Relaxed surfaces of AuCa35N12Te18 (P1)

Miller indices refer to the conventional cell with roughly a = 12.0 Å, b = 12.0 Å, c = 13.1 Å, alpha = 90.0°, beta = 90.0°, gamma = 120.0°. A slab's termination, or an adsorbate's site, needn't be the most stable one. Unless it was free, the lattice is the bulk crystal's, which may come from another functional.

A (2-10) slab (2 Au, 70 Ca, 24 N and 36 Te atoms, net moment 2 μB), relaxed in r2SCAN+rVV10 with the first 53 atoms held:
132
Lattice="13.0381 0 0 -0.3563 20.6426 0 0 0 25.7583" pbc="T T F"
Ca 7.915 1.563 10.491
Ca 2.72 5.238 10.527
Ca 12.288 8.541 10.536
Ca 3.509 15.494 10.53
Ca 11.119 18.972 10.499
Ca 11.34 1.402 10.915
Ca 12.315 5.465 10.92
Ca 2.681 8.322 10.943
Ca 3.539 12.393 10.925
Ca 6.9 15.144 10.927
Ca 7.662 19.092 10.861
Te 5.316 3.371 11.343
Te 9.596 10.299 11.325
Te 0.797 17.251 11.371
Ca 5.8 6.672 11.64
Ca 9.215 7.075 11.609
Ca 10.001 13.509 11.603
Ca 0.401 14.012 11.633
Ca 4.507 20.586 11.561
Ca 1.021 20.494 11.731
Te 5.282 9.93 11.933
Te 0.993 3.072 12.137
Te 9.67 3.822 12.058
Te 0.918 10.754 12.136
Te 9.495 16.736 12.089
Te 5.204 17.505 12.236
Te 7.56 0.356 13.522
Te 11.863 7.275 13.592
Te 7.309 13.238 13.589
Te 2.97 14.142 13.614
Te 11.523 20.189 13.602
Te 3.33 6.656 13.765
Ca 7.06 3.616 14.029
Ca 7.78 9.961 13.983
Ca 3.66 3.179 14.078
Ca 11.236 10.478 14.05
Ca 12.093 16.942 14.074
Ca 2.494 17.377 14.083
Te 7.534 6.776 14.316
Te 11.64 13.72 14.33
Te 2.847 20.6 14.333
Ca 10.162 1.969 14.732
Ca 4.601 11.535 14.667
Ca 0.534 4.853 14.8
Ca 1.435 8.916 14.843
Ca 5.581 15.674 14.817
Ca 8.939 18.543 14.753
Au 4.924 8.549 14.991
Ca 0.551 1.765 15.186
Ca 10.151 5.026 15.158
Ca 1.156 12.037 15.185
Ca 8.989 15.472 15.15
Ca 5.552 18.767 15.155
Te 7.425 10.858 7.548
Te 7.517 2.828 7.63
Te 3.088 4.006 7.625
Te 11.873 9.766 7.636
Te 11.718 17.743 7.627
Te 3.335 16.989 7.763
Ca 11.413 0.24 8.131
Ca 12.342 6.6 8.145
Ca 3.61 13.519 8.146
Ca 6.948 14.021 8.104
Ca 7.643 20.299 8.061
Ca 2.634 7.168 8.155
Te 11.814 3.434 8.325
Te 3.097 10.356 8.335
Te 7.386 17.145 8.289
Ca 4.813 1.391 8.722
Ca 5.775 5.301 8.807
Ca 9.185 8.386 8.764
Ca 10.08 12.21 8.752
Ca 0.419 15.345 8.815
Au 4.874 18.895 8.936
Ca 1.391 19.209 8.885
Ca 1.382 1.885 9.25
Ca 9.193 5.088 9.195
Ca 5.767 8.616 9.157
Ca 0.465 12.023 9.203
Ca 10.059 15.498 9.214
N 1.969 13.802 9.74
N 6.053 20.514 9.747
N 12.98 0.078 9.827
N 10.732 6.832 9.773
N 4.243 6.909 9.791
N 7.492 6.855 9.776
N 5.239 13.777 9.808
N 8.527 13.771 9.751
N 11.772 13.779 9.791
N 9.331 20.578 9.792
N 3.062 0.247 9.935
N 0.975 6.886 9.872
Ca 6.958 12.058 10.424
N 11.884 3.404 15.838
N 6.196 10.152 15.799
N 8.601 3.324 15.877
N 5.359 3.378 15.87
N 2.12 3.487 15.92
N 9.434 10.233 15.861
N 12.683 10.279 15.927
N 7.263 17.122 15.862
N 0.734 17.158 15.902
N 10.534 17.183 15.899
N 2.822 10.485 15.971
N 3.979 17.094 15.951
Ca 7.077 1.59 16.42
Ca 7.659 11.94 16.443
Ca 3.649 5.245 16.508
Ca 11.237 8.487 16.453
Ca 2.459 15.383 16.506
Ca 12.041 18.931 16.485
Ca 7.797 8.605 16.843
Ca 3.672 1.902 16.922
Ca 7.041 4.861 16.913
Ca 11.076 11.802 16.883
Ca 12.06 15.637 16.913
Ca 2.434 18.687 16.922
Te 5.063 13.584 17.315
Te 9.374 20.576 17.31
Te 0.943 6.915 17.371
Ca 10.204 3.085 17.531
Ca 4.585 10.213 17.473
Ca 8.917 17.412 17.54
Ca 0.511 3.708 17.566
Ca 5.582 16.843 17.574
Ca 1.128 10.113 17.65
Te 9.337 14.222 18.016
Te 5.099 20.04 18.048
Te 0.992 0.532 18.065
Te 9.712 6.237 18.051
Te 0.722 13.21 18.098
Te 5.331 7.246 18.237
